Relaxed structures: R-3c GaF3(01-12) on I4/mmm SrO2(001)

1 cell of GaF3(01-12) on 2 of SrO2(001), with [01-1-1] along [110]; the film is strained by +3.4% and −4.0% in the plane and +0.6% along its normal. The learned potential PET-MAD placed the film on the substrate, for up to three pairs of terminations. DFT then relaxed up to 6 Å on each side of the interface, with the rest of the substrate held and the rest of the film rigid, and the same atoms of each slab alone.

The interface (36 F, 12 Ga, 24 O and 12 Sr atoms), relaxed in r2SCAN+rVV10:
84
Lattice="3.5317 3.5317 0 -3.5317 3.5317 0 0 0 56" pbc="T T F"
O -0.004 3.525 7.369
O -0.004 7.056 7.369
Sr -1.77 5.291 8.167
Sr 1.762 5.291 8.167
O -0.003 3.525 8.877
O -0.003 7.057 8.877
O 1.756 1.771 10.721
O 1.756 5.303 10.721
Sr -0.005 3.532 11.472
Sr 3.527 3.532 11.472
O -1.766 1.766 12.212
O 1.766 1.766 12.212
O 0 0 14.034
O 0 3.532 14.034
Sr -1.766 1.766 14.783
Sr 1.766 1.766 14.783
O 0 0 15.532
O 0 3.532 15.532
O -1.766 1.766 17.354
O 1.766 1.766 17.354
Sr 0 0 18.104
Sr 0 3.532 18.104
O -1.766 1.766 18.852
O 1.766 1.766 18.852
O 0 0 20.675
O 0 3.532 20.675
Sr -1.766 1.766 21.436
Sr -1.764 5.296 21.435
O -0.001 0.001 22.163
O 0.003 3.528 22.158
O -1.767 1.767 23.995
O -1.75 5.283 24.02
Sr 0.007 3.522 24.655
Sr 3.529 3.534 24.798
O -1.766 5.296 25.521
O 1.752 5.304 25.493
F -0.097 0.1 27.311
F -0.133 2.57 28.478
F 1.208 4.723 28.549
Ga -0.486 0.732 28.907
Ga -0.441 4.252 29.201
F -2.208 3.841 29.473
F -0.961 6.009 29.482
F -0.74 1.243 30.752
F 0.172 3.863 30.888
F -1.965 4.916 32.119
F 0.26 6.22 32.126
Ga -0.202 0.938 32.565
Ga -0.198 4.471 32.635
F -0.657 2.707 33.063
F 1.58 4.001 33.068
F 0.382 0.625 34.368
F -0.532 5.036 34.368
F 0.518 2.94 35.682
F 1.806 5.177 35.669
Ga 0.05 1.182 36.148
Ga 0.049 4.713 36.144
F -1.706 4.247 36.622
F -0.411 6.484 36.617
F -0.286 1.75 37.922
F 0.628 4.402 37.922
F -2.767 3.186 39.236
F -1.48 5.423 39.223
Ga 0.295 1.427 39.698
Ga 0.296 4.959 39.702
F -0.165 3.199 40.171
F 2.072 4.493 40.176
F 0.873 1.117 41.477
F -0.04 5.528 41.477
F -1.234 2.137 42.777
F 1.01 3.432 42.79
Ga 0.544 1.668 43.212
Ga 0.551 5.202 43.292
F -3.446 3.451 43.72
F -1.22 4.752 43.724
F 0.16 2.274 44.944
F 1.071 4.912 45.105
F -2.253 3.656 46.361
F -1.003 5.817 46.395
Ga 0.762 1.879 46.634
Ga 0.814 5.408 46.98
F -0.869 1.39 47.295
F 0.447 3.558 47.338
F 0.481 5.977 48.596

The strained slab of R-3c GaF3(01-12) alone (36 F and 12 Ga atoms), relaxed in r2SCAN+rVV10:
48
Lattice="3.5317 3.5317 0 -3.5317 3.5317 0 0 0 34.56" pbc="T T F"
F -0.129 0.169 6.605
F -0.088 2.577 7.872
F 1.228 4.747 7.913
Ga -0.454 0.727 8.226
Ga -0.401 4.256 8.573
F -2.169 3.853 8.808
F -0.917 6.011 8.849
F -0.71 1.225 10.102
F 0.202 3.857 10.262
F -1.948 4.909 11.479
F 0.28 6.212 11.487
Ga -0.189 0.93 11.912
Ga -0.181 4.465 11.996
F -0.64 2.699 12.422
F 1.597 3.992 12.427
F 0.399 0.616 13.727
F -0.515 5.027 13.727
F 0.535 2.932 15.041
F 1.823 5.169 15.028
Ga 0.067 1.173 15.507
Ga 0.066 4.704 15.503
F -1.689 4.238 15.981
F -0.394 6.476 15.976
F -0.269 1.742 17.281
F 0.644 4.394 17.281
F -2.751 3.178 18.595
F -1.463 5.415 18.582
Ga 0.312 1.418 19.057
Ga 0.312 4.951 19.061
F -0.148 3.19 19.53
F 2.088 4.484 19.535
F 0.89 1.108 20.836
F -0.023 5.519 20.836
F -1.217 2.129 22.136
F 1.027 3.424 22.149
Ga 0.561 1.659 22.571
Ga 0.568 5.193 22.651
F -3.429 3.443 23.079
F -1.204 4.744 23.083
F 0.177 2.265 24.303
F 1.088 4.903 24.464
F -2.236 3.647 25.72
F -0.986 5.808 25.754
Ga 0.779 1.87 25.993
Ga 0.831 5.399 26.339
F -0.852 1.381 26.654
F 0.464 3.55 26.697
F 0.498 5.968 27.955
